Relaxed structures from a DFT study of Ir(CH2CHCH2)2(CH2CHCH) adsorbed on Ir(211)

They can include metastable forms and reference structures, such as a clean host or a free molecule. Learned potentials proposed many of the starting structures, and made any amorphous part.

A slab (C9H14Ir121), relaxed in rev-vdW-DF2 with the first 60 atoms held:
144
Lattice="13.643 0 0 -2.7286 13.3674 0 0 0 25" pbc="T T F"
Ir 6.822 0 6
Ir -0.273 1.337 6
Ir 6.276 2.674 6
Ir -0.819 4.01 6
Ir 5.73 5.347 6
Ir -1.364 6.684 6
Ir 5.184 8.02 6
Ir -1.91 9.357 6
Ir 4.639 10.694 6
Ir -2.456 12.031 6
Ir 2.183 0.446 6.788
Ir 8.732 1.782 6.788
Ir 1.637 3.119 6.788
Ir 8.186 4.456 6.788
Ir 1.091 5.792 6.788
Ir 7.64 7.129 6.788
Ir 0.546 8.466 6.788
Ir 7.094 9.803 6.788
Ir 0 11.139 6.788
Ir 6.549 12.476 6.788
Ir 11.187 0.891 7.575
Ir 4.093 2.228 7.575
Ir 10.642 3.565 7.575
Ir 3.547 4.901 7.575
Ir 10.096 6.238 7.575
Ir 3.002 7.575 7.575
Ir 9.55 8.912 7.575
Ir 2.456 10.248 7.575
Ir 9.004 11.585 7.575
Ir 1.91 12.922 7.575
Ir 0 0 8.363
Ir 6.549 1.337 8.363
Ir -0.546 2.674 8.363
Ir 6.003 4.01 8.363
Ir -1.091 5.347 8.363
Ir 5.457 6.684 8.363
Ir -1.637 8.02 8.363
Ir 4.912 9.357 8.363
Ir -2.183 10.694 8.363
Ir 4.366 12.031 8.363
Ir 9.004 0.446 9.151
Ir 1.91 1.782 9.151
Ir 8.459 3.119 9.151
Ir 1.364 4.456 9.151
Ir 7.913 5.792 9.151
Ir 0.819 7.129 9.151
Ir 7.367 8.466 9.151
Ir 0.273 9.803 9.151
Ir 6.822 11.139 9.151
Ir -0.273 12.476 9.151
Ir 4.366 0.891 9.938
Ir 10.914 2.228 9.938
Ir 3.82 3.565 9.938
Ir 10.369 4.901 9.938
Ir 3.274 6.238 9.938
Ir 9.823 7.575 9.938
Ir 2.729 8.912 9.938
Ir 9.277 10.248 9.938
Ir 2.183 11.585 9.938
Ir 8.732 12.922 9.938
Ir 6.804 0.001 10.718
Ir 13.348 1.33 10.727
Ir 6.256 2.669 10.724
Ir 12.8 4.003 10.718
Ir 5.71 5.34 10.717
Ir 12.25 6.68 10.717
Ir 5.162 8.018 10.717
Ir 11.707 9.355 10.718
Ir 4.616 10.693 10.719
Ir 11.167 12.02 10.71
Ir 2.138 0.434 11.502
Ir 8.703 1.774 11.46
Ir 1.597 3.104 11.476
Ir 8.157 4.448 11.457
Ir 1.053 5.783 11.454
Ir 7.608 7.125 11.459
Ir 0.508 8.462 11.455
Ir 7.064 9.8 11.455
Ir -0.044 11.137 11.48
Ir 6.518 12.477 11.461
Ir 2.456 10.253 12.249
Ir 11.189 0.898 12.275
Ir 4.055 2.217 12.265
Ir 10.662 3.547 12.285
Ir 3.551 4.901 12.251
Ir 10.109 6.245 12.273
Ir 3.004 7.577 12.251
Ir 9.562 8.921 12.271
Ir 9.007 11.592 12.273
Ir 1.895 12.924 12.255
Ir 13.092 2.683 13.146
Ir 5.99 4.011 13.139
Ir 12.549 5.35 13.116
Ir 5.451 6.685 13.135
Ir 12.004 8.019 13.141
Ir 4.894 9.346 13.138
Ir 11.439 10.683 13.106
Ir 4.361 12.04 13.149
Ir 10.899 13.334 13.108
Ir 6.542 1.331 13.155
Ir 8.994 0.453 13.79
Ir 8.412 3.114 13.77
Ir 1.362 4.48 13.781
Ir 7.886 5.788 13.78
Ir 0.8 7.128 13.782
Ir 7.339 8.474 13.78
Ir 0.265 9.79 13.78
Ir 6.767 11.118 13.76
Ir 1.894 1.794 13.945
Ir -0.275 12.454 13.878
Ir 4.35 0.881 14.513
Ir 3.767 3.596 14.505
Ir 10.226 4.878 14.532
Ir 3.187 6.234 14.501
Ir 9.71 7.566 14.504
Ir 2.638 8.888 14.497
Ir 2.135 11.545 14.502
Ir 10.85 2.258 14.594
Ir 9.13 10.234 14.579
Ir 8.631 12.871 14.56
Ir 13.245 1.151 15.529
C -0.854 12.36 15.915
C 1.688 1.567 15.951
H -1.615 11.572 16.016
H -0.122 3.68 16.345
C 11.047 4.655 16.442
C 1.427 0.293 16.503
C 11.425 3.221 16.495
H 0.026 12.015 16.493
H 1.837 2.426 16.615
H 11.887 5.355 16.558
C 9.257 10.965 16.571
C 8.712 12.352 16.627
C 12.857 2.87 16.692
H 10.307 10.884 16.891
H 7.648 12.387 16.909
H 10.723 2.615 17.096
H 10.206 4.922 17.102
H 8.631 10.227 17.101
C 12.257 0.114 17.158
H 1.311 0.268 17.598
H 11.62 0.851 17.665
H 13.091 2.617 17.742
H 10.315 13.149 17.849

A slab (C9H14Ir121), relaxed in rev-vdW-DF2 with the first 60 atoms held:
144
Lattice="13.643 0 0 -2.7286 13.3674 0 0 0 25" pbc="T T F"
Ir 6.822 0 6
Ir -0.273 1.337 6
Ir 6.276 2.674 6
Ir -0.819 4.01 6
Ir 5.73 5.347 6
Ir -1.364 6.684 6
Ir 5.184 8.02 6
Ir -1.91 9.357 6
Ir 4.639 10.694 6
Ir -2.456 12.031 6
Ir 2.183 0.446 6.788
Ir 8.732 1.782 6.788
Ir 1.637 3.119 6.788
Ir 8.186 4.456 6.788
Ir 1.091 5.792 6.788
Ir 7.64 7.129 6.788
Ir 0.546 8.466 6.788
Ir 7.094 9.803 6.788
Ir 0 11.139 6.788
Ir 6.549 12.476 6.788
Ir 11.187 0.891 7.575
Ir 4.093 2.228 7.575
Ir 10.642 3.565 7.575
Ir 3.547 4.901 7.575
Ir 10.096 6.238 7.575
Ir 3.002 7.575 7.575
Ir 9.55 8.912 7.575
Ir 2.456 10.248 7.575
Ir 9.004 11.585 7.575
Ir 1.91 12.922 7.575
Ir 0 0 8.363
Ir 6.549 1.337 8.363
Ir -0.546 2.674 8.363
Ir 6.003 4.01 8.363
Ir -1.091 5.347 8.363
Ir 5.457 6.684 8.363
Ir -1.637 8.02 8.363
Ir 4.912 9.357 8.363
Ir -2.183 10.694 8.363
Ir 4.366 12.031 8.363
Ir 9.004 0.446 9.151
Ir 1.91 1.782 9.151
Ir 8.459 3.119 9.151
Ir 1.364 4.456 9.151
Ir 7.913 5.792 9.151
Ir 0.819 7.129 9.151
Ir 7.367 8.466 9.151
Ir 0.273 9.803 9.151
Ir 6.822 11.139 9.151
Ir -0.273 12.476 9.151
Ir 4.366 0.891 9.938
Ir 10.914 2.228 9.938
Ir 3.82 3.565 9.938
Ir 10.369 4.901 9.938
Ir 3.274 6.238 9.938
Ir 9.823 7.575 9.938
Ir 2.729 8.912 9.938
Ir 9.277 10.248 9.938
Ir 2.183 11.585 9.938
Ir 8.732 12.922 9.938
Ir 6.799 -0.001 10.728
Ir 13.347 1.326 10.722
Ir 6.255 2.666 10.727
Ir 12.792 4.008 10.701
Ir 5.706 5.34 10.719
Ir 12.251 6.682 10.715
Ir 5.161 8.017 10.717
Ir 11.705 9.354 10.71
Ir 4.619 10.696 10.719
Ir 11.168 12.015 10.707
Ir 1.052 5.786 11.45
Ir 0.51 8.464 11.45
Ir 2.159 0.435 11.489
Ir 8.709 1.771 11.464
Ir 1.6 3.109 11.466
Ir 8.148 4.443 11.457
Ir 7.604 7.121 11.455
Ir 7.062 9.805 11.457
Ir -0.036 11.13 11.466
Ir 6.522 12.479 11.465
Ir 3.006 7.576 12.245
Ir 2.462 10.257 12.25
Ir 11.19 0.88 12.32
Ir 4.072 2.213 12.28
Ir 10.65 3.547 12.278
Ir 3.551 4.896 12.254
Ir 10.108 6.238 12.266
Ir 9.55 8.916 12.263
Ir 9.004 11.611 12.291
Ir 1.906 12.931 12.275
Ir 6.528 1.332 13.149
Ir 13.084 2.696 13.11
Ir 5.985 4.005 13.147
Ir 12.545 5.349 13.107
Ir 5.447 6.681 13.136
Ir 12.002 8.017 13.137
Ir 4.897 9.349 13.136
Ir 11.447 10.691 13.115
Ir 10.915 13.344 13.084
Ir 4.366 12.042 13.165
Ir 8.988 0.455 13.797
Ir 8.424 3.11 13.782
Ir 1.355 4.494 13.776
Ir 7.885 5.792 13.777
Ir 0.795 7.127 13.777
Ir 7.325 8.463 13.775
Ir 0.256 9.775 13.771
Ir 6.791 11.12 13.768
Ir -0.263 12.399 13.842
Ir 1.84 1.827 13.89
Ir 3.743 3.601 14.509
Ir 10.224 4.887 14.532
Ir 3.182 6.238 14.498
Ir 9.701 7.572 14.492
Ir 2.638 8.881 14.493
Ir 9.181 10.185 14.491
Ir 2.156 11.514 14.503
Ir 4.223 0.87 14.587
Ir 10.853 2.286 14.601
Ir 8.679 12.872 14.663
Ir -0.253 1.283 15.403
C 1.749 1.54 15.993
H -0.093 3.88 16.041
C -0.439 12.444 15.97
C 2.731 0.47 16.232
H -1.501 12.238 16.16
C 11.042 4.674 16.443
C 12.997 3.046 16.509
C 11.523 3.27 16.457
H 0.192 11.689 16.457
H 1.929 2.452 16.585
H 11.828 5.43 16.577
C 7.9 12.661 16.678
H 9.769 11.571 16.833
H 7.295 11.756 16.756
C 9.315 12.57 16.807
H 10.129 0.207 17.013
H 3.43 0.625 17.076
H 10.948 2.617 17.14
H 10.182 4.862 17.106
C 12.88 0.331 17.245
H -0.277 2.898 17.538
H 0.158 0.021 17.754
H 12.324 1.038 17.879

A slab (C9H14Ir121), relaxed in rev-vdW-DF2 with the first 60 atoms held:
144
Lattice="13.643 0 0 -2.7286 13.3674 0 0 0 25" pbc="T T F"
Ir 6.822 0 6
Ir -0.273 1.337 6
Ir 6.276 2.674 6
Ir -0.819 4.01 6
Ir 5.73 5.347 6
Ir -1.364 6.684 6
Ir 5.184 8.02 6
Ir -1.91 9.357 6
Ir 4.639 10.694 6
Ir -2.456 12.031 6
Ir 2.183 0.446 6.788
Ir 8.732 1.782 6.788
Ir 1.637 3.119 6.788
Ir 8.186 4.456 6.788
Ir 1.091 5.792 6.788
Ir 7.64 7.129 6.788
Ir 0.546 8.466 6.788
Ir 7.094 9.803 6.788
Ir 0 11.139 6.788
Ir 6.549 12.476 6.788
Ir 11.187 0.891 7.575
Ir 4.093 2.228 7.575
Ir 10.642 3.565 7.575
Ir 3.547 4.901 7.575
Ir 10.096 6.238 7.575
Ir 3.002 7.575 7.575
Ir 9.55 8.912 7.575
Ir 2.456 10.248 7.575
Ir 9.004 11.585 7.575
Ir 1.91 12.922 7.575
Ir 0 0 8.363
Ir 6.549 1.337 8.363
Ir -0.546 2.674 8.363
Ir 6.003 4.01 8.363
Ir -1.091 5.347 8.363
Ir 5.457 6.684 8.363
Ir -1.637 8.02 8.363
Ir 4.912 9.357 8.363
Ir -2.183 10.694 8.363
Ir 4.366 12.031 8.363
Ir 9.004 0.446 9.151
Ir 1.91 1.782 9.151
Ir 8.459 3.119 9.151
Ir 1.364 4.456 9.151
Ir 7.913 5.792 9.151
Ir 0.819 7.129 9.151
Ir 7.367 8.466 9.151
Ir 0.273 9.803 9.151
Ir 6.822 11.139 9.151
Ir -0.273 12.476 9.151
Ir 4.366 0.891 9.938
Ir 10.914 2.228 9.938
Ir 3.82 3.565 9.938
Ir 10.369 4.901 9.938
Ir 3.274 6.238 9.938
Ir 9.823 7.575 9.938
Ir 2.729 8.912 9.938
Ir 9.277 10.248 9.938
Ir 2.183 11.585 9.938
Ir 8.732 12.922 9.938
Ir 13.345 1.335 10.729
Ir 6.25 2.666 10.724
Ir 12.804 4.004 10.727
Ir 5.703 5.351 10.7
Ir 12.256 6.676 10.717
Ir 5.156 8.015 10.714
Ir 11.713 9.355 10.718
Ir 4.607 10.685 10.714
Ir 11.168 12.031 10.719
Ir 4.073 13.352 10.701
Ir 2.155 0.447 11.46
Ir 8.697 1.772 11.494
Ir 1.616 3.11 11.462
Ir 8.15 4.447 11.471
Ir 1.056 5.781 11.46
Ir 7.604 7.123 11.451
Ir 0.513 8.462 11.455
Ir 7.058 9.797 11.45
Ir -0.027 11.138 11.458
Ir 6.511 12.464 11.466
Ir 9.561 8.912 12.246
Ir 11.183 0.902 12.272
Ir 4.089 2.25 12.312
Ir 10.617 3.551 12.275
Ir 3.552 4.898 12.279
Ir 10.1 6.233 12.254
Ir 3.006 7.551 12.284
Ir 2.472 10.244 12.276
Ir 9.011 11.592 12.25
Ir 1.916 12.94 12.278
Ir 6.548 1.302 13.09
Ir 5.986 4.03 13.109
Ir 5.465 6.682 13.113
Ir 12.003 8.021 13.14
Ir 4.913 9.35 13.136
Ir 11.451 10.687 13.136
Ir 4.354 12.018 13.102
Ir 0.007 0.01 13.165
Ir 13.083 2.664 13.152
Ir 12.532 5.341 13.153
Ir 9.027 0.374 13.838
Ir 1.898 1.772 13.8
Ir 1.307 4.448 13.763
Ir 7.9 5.826 13.78
Ir 0.77 7.12 13.77
Ir 7.352 8.462 13.777
Ir 0.256 9.805 13.784
Ir 6.807 11.106 13.77
Ir -0.303 12.466 13.774
Ir 8.38 3.158 13.906
Ir 10.291 4.937 14.506
Ir 3.191 6.287 14.543
Ir 9.735 7.572 14.498
Ir 2.618 8.871 14.498
Ir 9.192 10.217 14.493
Ir 8.707 12.851 14.502
Ir 4.319 0.857 14.603
Ir 10.787 2.22 14.579
Ir 3.733 3.543 14.64
Ir 2.057 11.57 14.551
Ir 6.311 2.59 15.419
C 8.989 0.409 15.972
C 8.309 2.856 16.01
H 7.958 0.106 16.182
C 9.338 1.826 16.243
C 3.297 4.914 16.324
H 6.079 5.139 16.297
H 3.651 6.022 16.4
H 6.96 13.068 16.445
C 2.571 12.242 16.483
C 4.91 0.301 16.634
H 8.47 3.771 16.602
H 3.641 12.045 16.642
C 4.311 3.968 16.73
C 5.765 4.18 16.736
H 2.298 4.765 16.74
H 3.897 0.431 17.052
C 5.892 1.313 17.102
H 10.025 2.013 17.089
H 1.954 11.559 17.094
H 6.838 0.875 17.445
H 3.943 3.167 17.378
H 6.233 4.009 17.716
H 5.491 1.94 17.91

A slab (C9H14Ir121), relaxed in rev-vdW-DF2 with the first 60 atoms held:
144
Lattice="13.643 0 0 -2.7286 13.3674 0 0 0 25" pbc="T T F"
Ir 6.822 0 6
Ir -0.273 1.337 6
Ir 6.276 2.674 6
Ir -0.819 4.01 6
Ir 5.73 5.347 6
Ir -1.364 6.684 6
Ir 5.184 8.02 6
Ir -1.91 9.357 6
Ir 4.639 10.694 6
Ir -2.456 12.031 6
Ir 2.183 0.446 6.788
Ir 8.732 1.782 6.788
Ir 1.637 3.119 6.788
Ir 8.186 4.456 6.788
Ir 1.091 5.792 6.788
Ir 7.64 7.129 6.788
Ir 0.546 8.466 6.788
Ir 7.094 9.803 6.788
Ir 0 11.139 6.788
Ir 6.549 12.476 6.788
Ir 11.187 0.891 7.575
Ir 4.093 2.228 7.575
Ir 10.642 3.565 7.575
Ir 3.547 4.901 7.575
Ir 10.096 6.238 7.575
Ir 3.002 7.575 7.575
Ir 9.55 8.912 7.575
Ir 2.456 10.248 7.575
Ir 9.004 11.585 7.575
Ir 1.91 12.922 7.575
Ir 0 0 8.363
Ir 6.549 1.337 8.363
Ir -0.546 2.674 8.363
Ir 6.003 4.01 8.363
Ir -1.091 5.347 8.363
Ir 5.457 6.684 8.363
Ir -1.637 8.02 8.363
Ir 4.912 9.357 8.363
Ir -2.183 10.694 8.363
Ir 4.366 12.031 8.363
Ir 9.004 0.446 9.151
Ir 1.91 1.782 9.151
Ir 8.459 3.119 9.151
Ir 1.364 4.456 9.151
Ir 7.913 5.792 9.151
Ir 0.819 7.129 9.151
Ir 7.367 8.466 9.151
Ir 0.273 9.803 9.151
Ir 6.822 11.139 9.151
Ir -0.273 12.476 9.151
Ir 4.366 0.891 9.938
Ir 10.914 2.228 9.938
Ir 3.82 3.565 9.938
Ir 10.369 4.901 9.938
Ir 3.274 6.238 9.938
Ir 9.823 7.575 9.938
Ir 2.729 8.912 9.938
Ir 9.277 10.248 9.938
Ir 2.183 11.585 9.938
Ir 8.732 12.922 9.938
Ir 13.343 1.335 10.724
Ir 6.265 2.67 10.719
Ir 12.794 4.008 10.714
Ir 5.708 5.34 10.717
Ir 12.249 6.682 10.716
Ir 5.156 8.018 10.719
Ir 11.705 9.351 10.713
Ir 4.612 10.692 10.722
Ir 11.163 12.02 10.711
Ir 4.066 13.364 10.723
Ir 2.142 0.452 11.49
Ir 8.708 1.772 11.462
Ir 1.602 3.107 11.487
Ir 8.159 4.45 11.459
Ir 1.058 5.786 11.451
Ir 7.603 7.123 11.459
Ir 0.513 8.459 11.457
Ir 7.06 9.799 11.457
Ir -0.036 11.131 11.457
Ir 6.518 12.478 11.463
Ir 11.186 0.897 12.266
Ir 4.116 2.235 12.267
Ir 10.655 3.551 12.28
Ir 3.547 4.886 12.261
Ir 10.11 6.246 12.272
Ir 3.011 7.567 12.271
Ir 9.564 8.919 12.268
Ir 2.463 10.252 12.263
Ir 9.003 11.598 12.274
Ir 1.9 12.936 12.264
Ir 6.553 1.333 13.145
Ir 6.008 4.01 13.121
Ir 12.54 5.352 13.118
Ir 5.461 6.682 13.126
Ir -1.638 8.022 13.133
Ir 4.896 9.344 13.141
Ir 11.446 10.684 13.118
Ir 4.37 12.033 13.146
Ir 10.911 13.343 13.131
Ir 13.087 2.682 13.176
Ir 9.009 0.444 13.798
Ir 8.434 3.11 13.777
Ir 1.323 4.503 13.774
Ir 7.894 5.79 13.779
Ir 0.798 7.131 13.786
Ir 7.344 8.472 13.779
Ir 0.258 9.8 13.787
Ir 6.781 11.129 13.764
Ir -0.287 12.423 13.781
Ir 1.813 1.769 13.856
Ir 10.23 4.879 14.541
Ir 3.174 6.236 14.528
Ir 9.714 7.563 14.504
Ir 2.628 8.896 14.501
Ir 2.092 11.567 14.508
Ir 4.309 0.823 14.573
Ir 10.836 2.251 14.597
Ir 3.777 3.612 14.579
Ir 9.14 10.227 14.557
Ir 8.685 12.884 14.579
C 3.047 2.023 15.549
Ir 13.306 1.154 15.566
H 3.926 4.991 15.673
H -0.291 3.674 16.37
C 1.944 1.967 16.454
C 11.288 3.154 16.528
C 10.905 4.59 16.501
C 9.423 10.891 16.538
C 8.803 12.242 16.615
C 12.728 2.834 16.72
H 11.734 5.287 16.69
H 10.505 10.89 16.745
H -0.985 13.203 16.765
H 1.655 2.937 16.873
H 7.741 12.223 16.905
C 1.293 0.813 16.979
H 10.595 2.528 17.119
H 10.025 4.835 17.117
H 8.905 10.12 17.133
C 12.314 0.01 17.163
H 11.667 0.733 17.679
H 12.966 2.6 17.774
H 10.368 13.025 17.845
H 0.917 0.925 17.998

A slab (C9H14Ir121), relaxed in rev-vdW-DF2 with the first 60 atoms held:
144
Lattice="13.643 0 0 -2.7286 13.3674 0 0 0 25" pbc="T T F"
Ir 6.822 0 6
Ir -0.273 1.337 6
Ir 6.276 2.674 6
Ir -0.819 4.01 6
Ir 5.73 5.347 6
Ir -1.364 6.684 6
Ir 5.184 8.02 6
Ir -1.91 9.357 6
Ir 4.639 10.694 6
Ir -2.456 12.031 6
Ir 2.183 0.446 6.788
Ir 8.732 1.782 6.788
Ir 1.637 3.119 6.788
Ir 8.186 4.456 6.788
Ir 1.091 5.792 6.788
Ir 7.64 7.129 6.788
Ir 0.546 8.466 6.788
Ir 7.094 9.803 6.788
Ir 0 11.139 6.788
Ir 6.549 12.476 6.788
Ir 11.187 0.891 7.575
Ir 4.093 2.228 7.575
Ir 10.642 3.565 7.575
Ir 3.547 4.901 7.575
Ir 10.096 6.238 7.575
Ir 3.002 7.575 7.575
Ir 9.55 8.912 7.575
Ir 2.456 10.248 7.575
Ir 9.004 11.585 7.575
Ir 1.91 12.922 7.575
Ir 0 0 8.363
Ir 6.549 1.337 8.363
Ir -0.546 2.674 8.363
Ir 6.003 4.01 8.363
Ir -1.091 5.347 8.363
Ir 5.457 6.684 8.363
Ir -1.637 8.02 8.363
Ir 4.912 9.357 8.363
Ir -2.183 10.694 8.363
Ir 4.366 12.031 8.363
Ir 9.004 0.446 9.151
Ir 1.91 1.782 9.151
Ir 8.459 3.119 9.151
Ir 1.364 4.456 9.151
Ir 7.913 5.792 9.151
Ir 0.819 7.129 9.151
Ir 7.367 8.466 9.151
Ir 0.273 9.803 9.151
Ir 6.822 11.139 9.151
Ir -0.273 12.476 9.151
Ir 4.366 0.891 9.938
Ir 10.914 2.228 9.938
Ir 3.82 3.565 9.938
Ir 10.369 4.901 9.938
Ir 3.274 6.238 9.938
Ir 9.823 7.575 9.938
Ir 2.729 8.912 9.938
Ir 9.277 10.248 9.938
Ir 2.183 11.585 9.938
Ir 8.732 12.922 9.938
Ir 6.797 -0.001 10.73
Ir 13.348 1.331 10.716
Ir 6.256 2.667 10.731
Ir 12.793 4.012 10.7
Ir 5.708 5.339 10.72
Ir 12.25 6.681 10.715
Ir 5.163 8.019 10.72
Ir 11.703 9.351 10.713
Ir 4.619 10.693 10.72
Ir 11.169 12.014 10.701
Ir 2.149 0.433 11.494
Ir 8.708 1.772 11.462
Ir 1.602 3.11 11.47
Ir 8.15 4.446 11.46
Ir 1.053 5.786 11.452
Ir 7.607 7.125 11.461
Ir 0.51 8.462 11.451
Ir 7.065 9.802 11.458
Ir -0.039 11.129 11.47
Ir 6.517 12.479 11.463
Ir 3.008 7.575 12.246
Ir 11.192 0.898 12.279
Ir 4.07 2.213 12.278
Ir 10.651 3.554 12.279
Ir 3.553 4.896 12.256
Ir 10.108 6.244 12.273
Ir 9.56 8.917 12.275
Ir 2.461 10.256 12.25
Ir 9.01 11.599 12.276
Ir 1.905 12.932 12.274
Ir 13.084 2.698 13.108
Ir 12.544 5.348 13.11
Ir 5.453 6.683 13.137
Ir 12.004 8.015 13.141
Ir 4.903 9.348 13.141
Ir 11.443 10.682 13.103
Ir 10.908 13.333 13.079
Ir 6.535 1.329 13.152
Ir 5.986 4.005 13.151
Ir 4.369 12.043 13.16
Ir 9.011 0.447 13.804
Ir 8.423 3.11 13.779
Ir 1.354 4.49 13.779
Ir 7.885 5.788 13.782
Ir 0.798 7.125 13.779
Ir 7.344 8.474 13.786
Ir 0.257 9.772 13.772
Ir 6.786 11.129 13.772
Ir -0.253 12.402 13.842
Ir 1.828 1.82 13.902
Ir 3.74 3.598 14.508
Ir 10.23 4.877 14.538
Ir 3.183 6.237 14.499
Ir 9.712 7.558 14.505
Ir 2.641 8.881 14.493
Ir 2.158 11.513 14.503
Ir 4.226 0.877 14.586
Ir 10.853 2.262 14.601
Ir 9.154 10.246 14.561
Ir 8.672 12.892 14.597
Ir 13.371 1.24 15.393
C 1.734 1.522 16.001
C -0.383 12.443 15.971
C 2.746 0.479 16.238
H -0.105 3.774 16.205
H -1.435 12.208 16.168
C 11.477 3.204 16.49
C 11.031 4.62 16.457
C 9.64 10.962 16.496
H 0.272 11.705 16.457
H 1.89 2.436 16.598
C 12.938 2.932 16.595
H 11.836 5.356 16.599
C 9.19 12.371 16.639
H 10.717 10.808 16.658
H 8.157 12.457 17.02
C 12.825 0.079 17.121
H 3.439 0.65 17.084
H 10.854 2.558 17.134
H 10.169 4.833 17.109
H 9.049 10.257 17.107
H -0.392 2.701 17.627
H -2.622 13.077 17.587
H 12.31 0.756 17.818
